Relaxed structures: Si0.46875Ge0.46875Sn0.0625/Si0.15625Ge0.84375 on Ge(001)

Each layer is strained to the substrate's lattice, and an alloy is one quasirandom cell.

A superlattice of the two layers (Ge60Si33Sn3), relaxed in r2SCAN:
96
Lattice="7.9903 0 0 0 7.9903 0 0 0 33.4147" pbc="T T T"
Si 0.074 0.011 0.635
Ge 3.923 0.04 0.62
Ge 4.003 3.963 0.757
Si 7.989 3.99 0.783
Ge 1.97 0.043 2.063
Si 1.975 3.963 2.114
Si 6.021 4.012 2.14
Sn 6.016 7.974 2.135
Si 1.985 2.005 3.47
Ge 1.99 5.993 3.454
Ge 6.008 2.118 3.605
Si 6.003 5.872 3.584
Si 3.931 2.012 4.841
Si 3.988 5.98 4.835
Si 0.069 2.008 4.892
Si 0.011 5.983 4.876
Ge 3.993 -0.001 6.206
Si 0.132 4.001 6.177
Ge 3.858 4 6.185
Si 0.006 7.988 6.209
Ge 6.027 0.03 7.633
Si 1.962 4.028 7.618
Sn 6.019 3.969 7.624
Ge 1.967 7.959 7.622
Ge 1.978 2.044 8.983
Si 1.979 5.949 8.986
Si 6.009 1.912 9.115
Ge 6.009 6.076 9.115
Ge 3.984 2.005 10.408
Ge 3.924 5.978 10.406
Ge 0.01 2.004 10.47
Ge 0.073 5.98 10.468
Si 0.12 7.987 11.785
Ge 3.867 7.987 11.775
Si 0.005 3.994 11.881
Ge 3.991 3.995 11.878
Si 1.966 3.966 13.237
Si 6.024 4.023 13.236
Sn 6.01 7.953 13.212
Ge 1.967 0.029 13.271
Si 1.984 2.033 14.625
Ge 1.981 5.955 14.633
Ge 6 2.104 14.67
Si 6.002 5.874 14.693
Si 0.031 1.999 15.993
Si 3.959 2.026 15.962
Si 4.009 5.956 15.976
Si 7.97 5.982 16.019
Ge 4 0.002 17.293
Si 7.982 0.009 17.307
Ge 0.014 3.978 17.372
Ge 3.976 3.985 17.362
Ge 6.018 0.038 18.72
Ge 1.97 7.989 18.696
Ge 1.996 3.991 18.784
Ge 5.99 3.953 18.77
Ge 1.984 6.01 20.144
Ge 6.005 6.001 20.121
Ge 2.015 1.977 20.16
Si 5.977 1.986 20.157
Si 4.023 1.986 21.502
Ge 4.001 6.003 21.52
Ge 7.962 1.99 21.551
Ge 7.984 5.998 21.574
Ge 4.004 0.031 22.903
Si 7.985 0.004 22.925
Ge 4.002 3.964 22.895
Si 7.987 3.989 22.918
Ge 1.974 0.009 24.293
Ge 6.019 0.005 24.299
Ge 1.97 3.988 24.3
Ge 6.024 3.991 24.306
Ge 1.984 1.992 25.725
Ge 6.008 1.99 25.721
Ge 1.988 6 25.718
Ge 6.004 6.002 25.715
Ge 4 1.993 27.116
Ge 4.003 6.001 27.121
Ge 7.988 1.966 27.156
Ge 7.984 6.028 27.162
Ge 4.001 0.006 28.549
Ge 4.01 3.994 28.521
Ge 7.977 3.989 28.532
Si 7.986 0.01 28.559
Ge 1.972 0.011 29.941
Ge 1.999 3.99 29.902
Ge 6.021 0.032 29.966
Ge 5.993 3.969 29.968
Ge 1.988 5.966 31.318
Ge 2.017 2.031 31.35
Si 5.979 2.008 31.368
Ge 6.007 5.989 31.36
Si 4.016 2.026 32.703
Ge 3.978 5.97 32.728
Ge 7.972 2.033 32.751
Ge 0.023 5.963 32.779
